Relaxed structures: ScInSe3

In a sheet of ScInSe3, every Se atom was replaced by S or Te. Each began in the structure of ScInSe3, and the atoms and the in-plane lattice relaxed within its symmetry.

A sheet of ScInSe3, relaxed in PBE (VASP):
5
Lattice="4.0406 0 0 -2.0203 3.4992 0 0 0 19.6847" pbc="T T F"
Se 2.02 1.166 6.522
Sc 0 0 7.787
Se 0 2.333 9.385
In 0 2.333 11.923
Se 0 0 13.2

A sheet of ScInS3, relaxed in PBE (VASP):
5
Lattice="3.8725 0 0 -1.9362 3.3537 0 0 0 19.3371" pbc="T T F"
S 1.936 1.118 6.533
Sc 0 0 7.684
S 0 2.236 9.232
In 0 2.236 11.634
S 0 0 12.81

A sheet of ScInTe3, relaxed in PBE (VASP):
5
Lattice="4.3388 0 0 -2.1694 3.7575 0 0 0 20.2645" pbc="T T F"
Te 2.169 1.253 6.49
Sc 0 0 7.923
Te 0 2.505 9.609
In 0 2.505 12.365
Te 0 0 13.757

A sheet of ScInS3, held on the lattice of ScInSe3, relaxed in PBE (VASP):
5
Lattice="4.0405 0 0 -2.0203 3.4992 0 0 0 19.6847" pbc="T T F"
S 2.02 1.166 6.841
Sc 0 0 7.897
S 0 2.333 9.391
In 0 2.333 11.805
S 0 0 12.883
